Relaxed crystal structures

AlPO4 (P63mc), relaxed in r2SCAN:
{"group": "P6_3mc", "cell": {"a": 5.299, "c": 8.642}, "sites": [["Al", "2b", "1/3", "2/3", 0.0625], ["P", "2b", "1/3", "2/3", 0.4378], ["O", "2b", "1/3", "2/3", 0.262], ["O", "6c", 0.5106, 0.4894, 0.9963]]}

AlSiO2(PO4) (I222), relaxed in r2SCAN:
{"group": "I222", "cell": {"a": 8.966, "b": 8.634, "c": 8.788}, "sites": [["Al", "4f", 0.2516, 0, 0.5], ["P", "4h", 0.5, 0.248, 0], ["Si", "4j", 0, 0.5, 0.2511], ["O", "8k", 0.1327, 0.1557, 0.453], ["O", "8k", 0.4518, 0.1433, 0.1334], ["O", "8k", 0.1437, 0.4544, 0.1572]]}

Al2B2P2O11 (Imm2), relaxed in r2SCAN:
{"group": "Imm2", "cell": {"a": 15.135, "b": 5.295, "c": 8.301}, "sites": [["Al", "4c", 0.2644, 0, 0.921], ["P", "4c", 0.1823, 0, 0.2447], ["B", "4c", 0.0841, 0, 0.9732], ["O", "4c", 0.2627, 0, 0.1334], ["O", "4c", 0.1533, 0, 0.8743], ["O", "4c", 0.0953, 0, 0.1431], ["O", "2a", 0, 0, 0.9155], ["O", "8e", 0.1805, 0.2347, 0.3495]]}

Al2B2P2O11 (C2), relaxed in r2SCAN:
{"group": "C2", "cell": {"a": 16.117, "b": 5.134, "c": 7.253, "beta": 88.57}, "sites": [["Al", "4c", 0.7899, 0.967, 0.2634], ["P", "4c", 0.8179, 0.9696, 0.6886], ["B", "4c", 0.9205, 0.8814, -0.0351], ["O", "4c", 0.8331, 0.9424, 0.4819], ["O", "4c", 0.9029, 0.9065, 0.7759], ["O", "4c", 0.8611, 0.9134, 0.092], ["O", "4c", 0.793, 0.2461, 0.7415], ["O", "4c", 0.7518, 0.7792, 0.7584], ["O", "2a", 0, -0.1831, 0]]}

AlP2O5N (Fmm2), relaxed in r2SCAN:
{"group": "Fmm2", "cell": {"a": 11.968, "b": 12.323, "c": 8.703}, "sites": [["Al", "8b", 0.25, 0.25, 0.25], ["P", "16e", 0.1234, 0.1189, 0.4971], ["O", "16e", 0.3041, 0.147, 0.1357], ["O", "16e", 0.3559, 0.1993, 0.8668], ["O", "8c", 0, 0.1452, 0.5575], ["N", "8d", 0.1345, 0, 0.4396]]}

AlP2O5N (F222), relaxed in r2SCAN:
{"group": "F222", "cell": {"a": 10.581, "b": 13.456, "c": 10.084}, "sites": [["Al", "4a", 0, 0, 0], ["Al", "4c", 0.25, 0.25, 0.25], ["P", "16k", 0.247, 0.0622, 0.1101], ["O", "16k", 0.1041, 0.0781, 0.0865], ["O", "16k", 0.3118, 0.1621, 0.1365], ["O", "8i", 0.25, 0.0034, 0.25], ["N", "8e", 0.3147, 0, 0]]}
